Relaxed crystal structures

LuPtAl2 (Cmcm), relaxed in PBEsol:
{"group": "Cmcm", "cell": {"a": 4.197, "b": 9.944, "c": 6.869}, "sites": [["Lu", "4c", 0, 0.4277, 0.25], ["Pt", "4c", 0, 0.7107, 0.25], ["Al", "8f", 0, 0.1413, 0.052]]}

LuPaPt2 (Pmmn), relaxed in r2SCAN:
{"group": "Pmmn", "origin": 2, "cell": {"a": 3.673, "b": 4.389, "c": 10.751}, "sites": [["Pa", "2a", 0.25, 0.25, 0.1239], ["Lu", "2b", 0.25, 0.75, 0.3981], ["Pt", "2a", 0.25, 0.25, 0.8519], ["Pt", "2b", 0.25, 0.75, 0.6633]]}

LuThPt2 (Pmmn), relaxed in r2SCAN:
{"group": "Pmmn", "origin": 2, "cell": {"a": 3.782, "b": 4.41, "c": 10.917}, "sites": [["Th", "2a", 0.25, 0.25, 0.1246], ["Lu", "2b", 0.25, 0.75, 0.3989], ["Pt", "2a", 0.25, 0.25, 0.8431], ["Pt", "2b", 0.25, 0.75, 0.6559]]}

LuThPt2 (Pmmn), relaxed in LDA:
{"group": "Pmmn", "origin": 2, "cell": {"a": 3.741, "b": 4.316, "c": 10.731}, "sites": [["Th", "2a", 0.25, 0.25, 0.1247], ["Lu", "2b", 0.25, 0.75, 0.3991], ["Pt", "2a", 0.25, 0.25, 0.843], ["Pt", "2b", 0.25, 0.75, 0.6559]]}

LuPaIr2 (Pmmn), relaxed in r2SCAN:
{"group": "Pmmn", "origin": 2, "cell": {"a": 3.697, "b": 4.256, "c": 10.533}, "sites": [["Pa", "2a", 0.25, 0.25, 0.1226], ["Lu", "2b", 0.25, 0.75, 0.398], ["Ir", "2a", 0.25, 0.25, 0.8528], ["Ir", "2b", 0.25, 0.75, 0.6696]]}

LuThPt2 (P-1), relaxed in r2SCAN:
{"group": "P-1", "cell": {"a": 5.764, "b": 5.788, "c": 5.795, "alpha": 98.31, "beta": 101.81, "gamma": 101.79}, "sites": [["Lu", "2i", 0.2223, 0.0489, 0.3103], ["Th", "2i", 0.2269, 0.5666, 0.8046], ["Pt", "2i", 0.3135, 0.5734, 0.3249], ["Pt", "2i", 0.3128, 0.0848, 0.8289]]}

LuPaPt2 (Pmc21), relaxed in r2SCAN:
{"group": "Pmc2_1", "cell": {"a": 4.468, "b": 5.569, "c": 6.877}, "sites": [["Lu", "2a", 0, 0.903, 0.182], ["Pt", "2a", 0, 0.4193, 0.0474], ["Pa", "2b", 0.5, 0.6039, 0.8155], ["Pt", "2b", 0.5, 0.0911, 0.955]]}

LuThPt2 (Pnma), relaxed in r2SCAN:
{"group": "Pnma", "cell": {"a": 10.974, "b": 4.357, "c": 7.578}, "sites": [["Lu", "4c", 0.895, 0.25, 0.1217], ["Th", "4c", 0.8822, 0.25, 0.6299], ["Pt", "4c", 0.159, 0.25, 0.1147], ["Pt", "4c", 0.152, 0.25, 0.634]]}
